Relaxed surfaces of AgAlCdTe3 (Cc)

Miller indices refer to the conventional cell with roughly a = 7.7 Å, b = 13.4 Å, c = 7.7 Å, beta = 109.5°. A slab's termination, or an adsorbate's site, needn't be the most stable one. Unless it was free, the lattice is the bulk crystal's, which may come from another functional.

A (010) slab (4 Ag, 4 Al, 4 Cd and 12 Te atoms), relaxed in r2SCAN+rVV10 with the first 8 atoms held:
24
Lattice="7.649 0 0 2.3351 7.3084 0 0 0 25.9171" pbc="T T F"
Te 6.361 4.545 11.748
Al 1.205 3.567 11.836
Ag 3.805 0.041 11.919
Te 1.215 0.991 11.86
Te 2.301 4.543 13.998
Cd 4.979 3.711 14.114
Cd 7.636 0.057 14.179
Te 4.958 0.889 14.294
Te 1.156 0.765 6.744
Te 6.037 4.439 7.437
Cd 8.48 3.151 7.999
Cd 5.706 7.194 8.042
Ag 0.317 0.229 9.309
Al 5.027 3.531 9.647
Te 5.233 0.953 9.737
Te 2.539 4.578 9.763
Te 6.341 4.637 16.353
Al 6.179 7.214 16.466
Te 1.35 0.947 16.558
Ag 1.452 3.99 16.641
Ag 4.505 3.455 17.97
Al 9.642 6.823 17.987
Te 5.096 0.762 18.6
Te 2.368 4.632 19.151

A (010) slab (4 Ag, 4 Al, 4 Cd and 12 Te atoms), relaxed in r2SCAN+rVV10:
24
Lattice="7.649 0 0 2.3351 7.3084 0 0 0 25.9948" pbc="T T F"
Te 5.174 0.843 6.985
Te 2.354 4.654 7.121
Al 9.646 7.069 7.856
Ag 4.657 3.364 7.966
Cd 3.991 0.18 9.439
Te 1.254 0.914 9.502
Cd 1.231 3.74 9.524
Te 6.228 4.651 9.803
Ag 0.029 0.086 11.874
Te 5.096 1.065 11.859
Al 5.121 3.645 11.947
Te 2.602 4.587 11.933
Al 1.297 3.645 14.047
Ag 3.853 0.086 14.12
Te 1.271 1.065 14.135
Te 6.426 4.587 14.062
Te 2.404 4.651 16.192
Te 5.079 0.914 16.493
Cd 5.055 3.74 16.471
Cd 0.166 0.18 16.556
Ag 8.482 3.364 18.028
Al 5.821 7.069 18.139
Te 6.179 4.654 18.874
Te 1.349 0.843 19.01

A (110) slab (8 Ag, 8 Al, 8 Cd and 24 Te atoms), relaxed in r2SCAN+rVV10 with the first 18 atoms held:
48
Lattice="7.8058 0 0 -2.2882 15.1258 0 0 0 27.2747" pbc="T T F"
Cd 4.27 3.346 11.444
Cd 3.126 10.909 11.444
Te 6.91 2.504 11.719
Te 5.766 10.067 11.719
Ag 5.657 7.43 12.528
Ag 4.513 14.993 12.528
Te 0.471 6.579 12.772
Te -0.673 14.142 12.772
Ag 0.465 3.958 13.637
Ag -0.679 11.521 13.637
Te 3.103 3.191 14.015
Te 1.958 10.754 14.015
Cd 3.013 0.469 14.693
Cd 1.869 8.032 14.693
Te 4.526 7.037 15.079
Te 3.382 14.6 15.079
Al 4.365 4.49 15.898
Al 3.221 12.053 15.898
Te 7.161 1.576 7.28
Te 5.707 9.244 7.421
Ag 4.737 1.852 8.219
Te 0.502 5.397 8.565
Te -0.571 12.855 8.562
Cd 5.904 6.92 8.766
Cd 4.877 14.342 8.768
Al 0.166 2.912 9.391
Al -0.866 10.264 9.402
Te 1.672 9.376 9.52
Te 2.616 1.77 9.76
Al 1.612 6.911 10.469
Al 0.466 14.308 10.469
Te 4.095 6.028 10.677
Te 2.988 13.624 10.661
Te 6.794 3.404 15.908
Te 5.581 10.891 15.91
Al 6.833 0.961 17.022
Te 1.575 0.191 17.137
Te 0.347 7.763 17.067
Al 5.559 8.431 17.141
Cd -0.427 12.559 17.123
Cd 0.836 5.037 17.181
Te 3.264 4.378 18.229
Te 1.953 11.636 18.151
Ag 3.601 1.629 18.321
Ag 2.472 8.713 18.425
Ag 2.679 14.072 18.837
Te 6.073 1.229 19.447
Te 4.851 8.406 19.515

A (101) slab (10 Ag, 10 Al, 10 Cd and 30 Te atoms), relaxed in r2SCAN+rVV10 with the first 12 atoms held:
60
Lattice="12.3732 0 0 0 13.5962 0 0 0 23.611" pbc="T T F"
Te 1.566 1.113 11.718
Cd 0.023 3.432 11.747
Cd 6.21 3.366 11.747
Te 7.752 5.685 11.718
Ag 6.195 7.97 11.756
Te 1.439 10.049 11.753
Te 7.626 10.345 11.753
Ag 0.009 12.424 11.756
Te 7.817 1.001 11.89
Te 1.63 5.797 11.89
Al 12.352 7.887 11.893
Al 6.166 12.508 11.893
Te 7.931 1.184 6.596
Te 1.744 5.614 6.596
Te 7.711 10.054 7.103
Te 1.524 10.341 7.103
Te 1.731 0.987 7.451
Te 7.917 5.811 7.451
Cd 6.653 3.183 7.838
Cd 0.466 3.615 7.838
Ag 0.68 7.761 7.832
Ag 6.866 12.634 7.832
Al 6.631 7.995 8.108
Al 0.444 12.399 8.108
Ag 8.795 1.125 9.184
Ag 2.608 5.673 9.184
Cd 3.11 10.224 9.411
Cd 9.297 10.17 9.411
Te 4.459 3.402 9.532
Te 10.645 3.396 9.532
Te 4.528 7.812 9.506
Te 10.715 12.582 9.506
Al 3.165 1.13 9.663
Al 9.351 5.668 9.663
Te 10.944 7.801 9.651
Te 4.757 12.593 9.651
Te 4.444 3.394 13.986
Te 10.63 3.404 13.986
Te 10.83 7.868 13.982
Te 4.643 12.526 13.982
Te 4.665 7.828 14.08
Cd 3.022 10.241 14.092
Cd 9.209 10.154 14.092
Te 10.852 12.567 14.08
Ag 2.769 1.047 14.228
Al 9.298 1.144 14.161
Al 3.112 5.654 14.161
Ag 8.955 5.752 14.228
Ag 0.607 8.092 15.641
Ag 6.794 12.302 15.641
Cd 0.458 3.341 15.659
Cd 6.645 3.457 15.659
Al 6.709 7.78 15.695
Al 0.523 12.614 15.695
Te 7.975 1.109 16.357
Te 1.789 5.689 16.357
Te 7.806 9.921 16.526
Te 1.62 10.474 16.526
Te 1.584 1.064 16.743
Te 7.77 5.734 16.743

A (111) slab (6 Ag, 6 Al, 6 Cd and 18 Te atoms), relaxed in r2SCAN+rVV10 with the first 14 atoms held:
36
Lattice="7.8058 0 0 2.8911 11.3552 0 0 0 27.0635" pbc="T T F"
Te 6.91 1.269 11.289
Te 4.526 6.908 11.487
Ag 8.271 3.554 12.045
Al 5.689 9.21 12.149
Te 8.193 8.703 12.698
Te 3.103 3.137 12.791
Ag 9.693 10.911 13.45
Al 4.365 5.275 13.606
Te 4.506 10.348 14.134
Te 6.842 4.547 14.262
Cd 3.013 1.279 14.893
Cd 8.305 6.932 14.873
Te 3.14 6.394 15.576
Te 5.67 0.678 15.775
Te 8.157 1.81 7.225
Te 4.217 3.399 8.073
Te 10.121 9.233 8.195
Al 1.701 3.55 8.48
Ag 7.702 10.016 8.83
Al 0.219 0.158 9.196
Ag 5.566 5.135 9.621
Te 8.296 5.34 9.844
Te 5.607 10.931 10.141
Cd 4.358 1.995 10.491
Cd 9.709 7.712 10.504
Al 6.831 2.935 16.438
Ag 4.21 8.883 16.464
Te 7.043 8.521 16.869
Te 1.51 2.388 17.058
Ag 3.491 4.28 17.243
Al 8.485 10.517 18.036
Cd 6.5 6.215 18.073
Cd 1.886 0.015 18.593
Te 5.727 3.745 18.695
Te 2.889 9.413 18.809
Te 4.267 0.244 19.895
